Relaxed surfaces of MgCdLiAlTe4 (I-4)

Miller indices refer to the conventional cell with roughly a = 6.3 Å, c = 12.4 Å. A slab's termination, or an adsorbate's site, needn't be the most stable one. Unless it was free, the lattice is the bulk crystal's, which may come from another functional.

A (102) slab (5 Al, 5 Cd, 5 Li, 5 Mg and 20 Te atoms), relaxed in r2SCAN+rVV10 with the first 8 atoms held:
40
Lattice="6.3153 0 0 0 17.8857 0 0 0 23.497" pbc="T T F"
Te 4.859 0.058 11.69
Mg 3.158 2.253 11.742
Te 4.671 4.582 11.661
Al 3.158 6.725 11.742
Li 3.158 11.196 11.742
Cd 3.158 15.668 11.742
Te 4.613 8.908 11.783
Te 4.802 13.351 11.836
Te 4.883 4.533 6.85
Te 4.781 9.057 7.089
Te 4.714 13.306 7.134
Te 5.053 17.869 7.207
Li 3.454 15.723 7.531
Mg 3.559 6.649 7.745
Cd 3.638 2.298 7.809
Al 3.606 11.186 7.895
Li 6.155 4.441 9.264
Al 6.304 0.006 9.449
Mg 6.254 13.515 9.434
Te 1.54 15.758 9.427
Cd 6.31 8.891 9.517
Te 1.618 11.233 9.501
Te 1.434 2.218 9.568
Te 1.589 6.581 9.631
Te 1.449 11.241 13.844
Te 1.713 6.788 13.937
Cd 6.284 4.572 14.023
Al 0.014 13.419 13.993
Te 1.406 15.65 13.978
Li 6.216 0.045 14.126
Te 1.627 2.182 14.065
Mg 6.197 8.896 14.144
Cd 3.59 11.078 15.628
Mg 3.551 15.699 15.644
Al 3.643 2.267 15.658
Li 3.488 6.692 15.995
Te 5.004 13.46 16.242
Te 4.842 4.346 16.436
Te 4.719 0.122 16.473
Te 4.91 8.902 16.534

A (110) slab (6 Al, 6 Cd, 6 Li, 6 Mg and 24 Te atoms), relaxed in r2SCAN+rVV10 with the first 24 atoms held:
48
Lattice="8.9311 0 0 0 12.6637 0 0 0 27.7767" pbc="T T F"
Te 6.658 4.74 11.522
Te 2.192 11.072 11.522
Li 0 0 11.656
Mg 4.466 0 11.656
Mg 0 6.332 11.656
Li 4.466 6.332 11.656
Te 2.274 4.74 11.789
Te 6.739 11.072 11.789
Te 0.133 1.592 13.848
Te 4.599 7.923 13.848
Te 4.332 1.592 13.929
Al 2.233 3.166 13.888
Cd 6.698 3.166 13.888
Te 8.798 7.923 13.929
Cd 2.233 9.498 13.888
Al 6.698 9.498 13.888
Te 2.192 4.74 15.988
Te 6.658 11.072 15.988
Mg 0 0 16.121
Li 4.466 0 16.121
Li 0 6.332 16.121
Mg 4.466 6.332 16.121
Te 6.739 4.74 16.254
Te 2.274 11.072 16.254
Te 6.394 4.502 7.092
Te 2.297 10.593 7.063
Li 8.24 6.298 7.413
Mg 2.083 0.023 8.579
Al 6.666 3.347 9.244
Te 4.526 1.471 9.293
Te 8.717 1.479 9.318
Te 4.232 7.619 9.278
Al 2.362 9.43 9.326
Te 0.102 7.924 9.413
Cd 2.136 2.738 10.002
Cd 6.475 8.965 9.955
Cd 2.456 2.634 17.822
Cd 6.796 9.07 17.775
Te 8.829 1.592 18.364
Te 4.699 1.287 18.499
Al 6.569 3.098 18.451
Te 0.214 7.811 18.459
Te 4.405 7.802 18.484
Al 2.265 9.679 18.533
Mg 6.848 6.354 19.197
Li 0.691 12.63 20.363
Te 6.635 4.261 20.714
Te 2.537 10.834 20.684

A (103) slab (3 Al, 3 Cd, 3 Li, 3 Mg and 12 Te atoms), relaxed in r2SCAN+rVV10 with the first 10 atoms held:
24
Lattice="6.3153 0 0 -3.1576 11.3942 0 0 0 24.4988" pbc="T T F"
Te -1.702 7.411 10.29
Li 3.158 9.663 10.699
Te 1.644 0.363 11.214
Cd 0 2.653 11.577
Te 1.702 4.895 11.972
Mg 0 7.037 12.454
Te 1.514 9.337 12.832
Al 3.158 0.028 13.332
Te 4.613 2.161 13.799
Li 3.158 4.412 14.209
Li -0.088 4.214 7.502
Te 2.003 5.763 7.515
Te 1.951 10.171 8.177
Cd 0.556 7.888 8.674
Te 4.657 3.149 9.312
Mg 3.641 0.586 9.407
Al 3.13 5.266 9.796
Te -1.517 6.542 14.694
Cd 3.158 8.918 15.218
Mg 0.449 1.946 15.483
Te -1.277 11.031 15.573
Al 0.558 6.383 16.25
Te 1.665 4.109 16.542
Te 1.555 8.352 17.403

A (101) slab (3 Al, 3 Cd, 3 Li, 3 Mg and 12 Te atoms), relaxed in r2SCAN+rVV10 with the first 12 atoms held:
24
Lattice="6.3153 0 0 -3.1576 7.0755 0 0 0 30.5735" pbc="T T F"
Te 4.802 0.665 11.488
Li 0 5.666 12.08
Te 1.456 3.508 12.842
Al 0 1.424 13.493
Te -1.644 6.441 14.094
Mg 3.158 4.257 14.906
Te 4.859 2.157 15.55
Cd 3.158 0.015 16.319
Te 1.644 4.922 17.139
Li 0 2.848 17.732
Te 1.456 0.69 18.493
Al 3.158 5.681 19.145
Te 1.25 6.53 7.203
Te 1.573 2.273 8.29
Al 0.412 4.567 8.462
Mg -0.057 0.133 9.086
Te -1.615 5.037 10.006
Cd 3.119 2.749 10.582
Te 4.565 3.526 19.758
Mg 3.008 1.359 20.689
Te 1.642 6.327 21.217
Cd 0.387 3.8 21.477
Li 0.113 0.237 23.043
Te 1.86 2.164 23.075
